Relaxed surfaces of Ti5Ge4 (Pnma)

Miller indices refer to the conventional cell with roughly a = 6.7 Å, b = 12.8 Å, c = 6.8 Å. A slab's termination, or an adsorbate's site, needn't be the most stable one. Unless it was free, the lattice is the bulk crystal's, which may come from another functional.

A (010) slab with OH added as an adsorbate (Ge16HOTi20), relaxed in r2SCAN with the first 18 atoms held:
38
Lattice="6.6513 0 0 0 6.7568 0 0 0 26.4801" pbc="T T F"
Ge 1.268 0.028 6.117
Ge 4.593 3.351 6.117
Ti 5.734 1.124 7.012
Ti 2.408 2.254 7.012
Ti 0.073 4.621 7.012
Ti 3.399 5.514 7.012
Ge 3.675 0.837 8.703
Ge 0.349 2.542 8.703
Ti 1.194 0.006 8.845
Ti 4.52 3.373 8.845
Ge 2.101 4.327 8.83
Ge 5.426 5.808 8.83
Ti 5.682 1.171 10.38
Ti 2.357 2.207 10.38
Ti 0.098 4.57 10.755
Ti 3.423 5.565 10.755
Ge 1.284 0.225 11.497
Ge 4.61 3.153 11.497
Ge 2.055 3.615 12.479
Ge 5.398 6.53 12.485
Ti 3.213 1.16 13.181
Ti 6.595 2.18 13.214
Ti 4.304 4.568 13.596
Ti 1.003 5.593 13.623
Ge 4.564 2.405 15.025
Ge 1.259 0.951 15.175
Ti 2.165 3.378 15.158
Ti 5.477 6.755 15.16
Ge 6.313 4.191 15.266
Ge 3.014 5.926 15.305
Ti 0.961 5.666 16.945
Ti 3.365 1.321 16.996
Ti 6.497 2.092 16.999
Ti 4.244 4.363 17.016
Ge 1.9 3.422 17.853
Ge 5.392 6.532 17.862
O 4.924 2.797 18.11
H 4.888 2.762 19.07

A (101) slab with OH added as an adsorbate (Ge32HOTi40), relaxed in r2SCAN with the first 36 atoms held:
74
Lattice="9.4812 0 0 0 12.7931 0 0 0 24.7839" pbc="T T F"
Ge 1.552 3.198 6.224
Ge 7.336 3.198 7.111
Ge 4.808 3.198 7.174
Ti 9.309 1.648 7.419
Ti 9.309 4.748 7.419
Ge 5.247 7.043 7.435
Ge 5.247 12.146 7.435
Ti 3.049 1.341 7.537
Ti 3.049 5.056 7.537
Ge 1.049 7.005 7.55
Ge 1.049 12.185 7.55
Ti 7.801 7.337 7.654
Ti 7.801 11.852 7.654
Ti 5.494 9.595 7.822
Ti 0.816 9.595 7.914
Ti 3.147 7.999 8.635
Ti 3.147 11.191 8.635
Ti 6.132 1.504 8.688
Ge 1.5 3.198 8.714
Ti 6.132 4.893 8.688
Ge 7.866 9.595 8.805
Ge 8.326 0.601 9.641
Ge 8.326 5.796 9.641
Ti 3.864 3.198 9.699
Ti 8.574 3.198 9.684
Ge 3.926 0.499 9.909
Ge 3.926 5.898 9.909
Ti 6.335 7.663 10.175
Ti 0.023 7.976 10.178
Ge 4.537 9.595 10.223
Ti 0.023 11.214 10.178
Ti 6.335 11.526 10.175
Ge 1.99 9.595 10.29
Ti 1.42 1.264 10.459
Ti 1.42 5.133 10.459
Ge 6.253 3.198 10.803
Ge 7.901 9.617 11.476
Ti 3.27 11.501 11.829
Ti 3.238 7.623 11.877
Ge 2.666 3.179 11.988
Ti 7.792 1.28 12.105
Ti 4.659 1.588 12.122
Ge 0.111 3.192 12.055
Ti 4.632 4.806 12.058
Ti 7.818 5.141 12.097
Ge 0.704 6.903 12.361
Ge 0.775 12.3 12.366
Ti 0.825 9.599 12.59
Ti 5.589 9.59 12.607
Ge 5.825 12.195 12.639
Ge 5.813 6.98 12.701
Ge 6.27 3.269 13.507
Ti 1.485 4.805 13.583
Ti 8.027 7.961 13.558
Ge 3.2 9.576 13.608
Ti 8.048 11.339 13.563
Ti 1.499 1.611 13.667
Ti 3.825 3.25 14.373
Ge 3.584 5.924 14.376
Ti 8.638 3.243 14.46
Ti 6.322 0.977 14.614
Ti 1.593 7.762 14.735
Ti 1.648 11.454 14.743
Ge 3.61 0.665 14.778
Ti 6.299 5.529 14.81
Ge 8.904 5.79 14.805
Ge 8.872 0.692 14.868
Ti 4.818 11.185 14.851
Ti 4.929 8.022 15.084
Ge 9.34 9.63 15.109
Ge 6.827 9.703 15.136
Ge 3.123 9.605 16.104
O 5.913 6.73 16.33
H 6.674 7.091 16.797

A (101) slab with OH added as an adsorbate (Ge32HOTi40), relaxed in r2SCAN with the first 36 atoms held:
74
Lattice="9.4812 0 0 0 12.7931 0 0 0 24.7839" pbc="T T F"
Ge 1.552 3.198 6.224
Ge 7.336 3.198 7.111
Ge 4.808 3.198 7.174
Ti 9.309 1.648 7.419
Ti 9.309 4.748 7.419
Ge 5.247 7.043 7.435
Ge 5.247 12.146 7.435
Ti 3.049 1.341 7.537
Ti 3.049 5.056 7.537
Ge 1.049 7.005 7.55
Ge 1.049 12.185 7.55
Ti 7.801 7.337 7.654
Ti 7.801 11.852 7.654
Ti 5.494 9.595 7.822
Ti 0.816 9.595 7.914
Ti 3.147 7.999 8.635
Ti 3.147 11.191 8.635
Ti 6.132 1.504 8.688
Ge 1.5 3.198 8.714
Ti 6.132 4.893 8.688
Ge 7.866 9.595 8.805
Ge 8.326 0.601 9.641
Ge 8.326 5.796 9.641
Ti 3.864 3.198 9.699
Ti 8.574 3.198 9.684
Ge 3.926 0.499 9.909
Ge 3.926 5.898 9.909
Ti 6.335 7.663 10.175
Ti 0.023 7.976 10.178
Ge 4.537 9.595 10.223
Ti 0.023 11.214 10.178
Ti 6.335 11.526 10.175
Ge 1.99 9.595 10.29
Ti 1.42 1.264 10.459
Ti 1.42 5.133 10.459
Ge 6.253 3.198 10.803
Ge 7.888 9.595 11.475
Ti 3.235 7.637 11.846
Ti 3.235 11.552 11.846
Ge 0.131 3.198 12.032
Ge 2.668 3.198 11.962
Ti 7.809 1.259 12.107
Ti 4.647 1.594 12.1
Ti 4.647 4.803 12.099
Ti 7.809 5.138 12.107
Ge 0.71 6.899 12.382
Ge 0.71 12.291 12.382
Ge 5.812 6.993 12.646
Ti 0.801 9.595 12.583
Ti 5.57 9.595 12.613
Ge 5.812 12.197 12.646
Ge 6.291 3.198 13.527
Ti 1.543 1.584 13.634
Ti 1.543 4.813 13.633
Ti 7.992 7.918 13.595
Ge 3.163 9.595 13.568
Ti 7.993 11.272 13.595
Ti 3.744 3.199 14.367
Ti 8.771 3.199 14.461
Ge 3.668 0.545 14.634
Ti 6.352 0.957 14.638
Ti 6.352 5.44 14.639
Ge 3.668 5.853 14.632
Ti 1.604 7.734 14.732
Ti 1.604 11.455 14.733
Ge 8.882 0.605 14.821
Ge 8.882 5.792 14.821
Ti 4.857 8.083 14.893
Ti 4.857 11.107 14.892
O 1.513 3.199 15.039
Ge 9.346 9.595 15.113
Ge 6.835 9.595 15.207
H 1.475 3.2 16.004
Ge 3.097 9.595 16.065
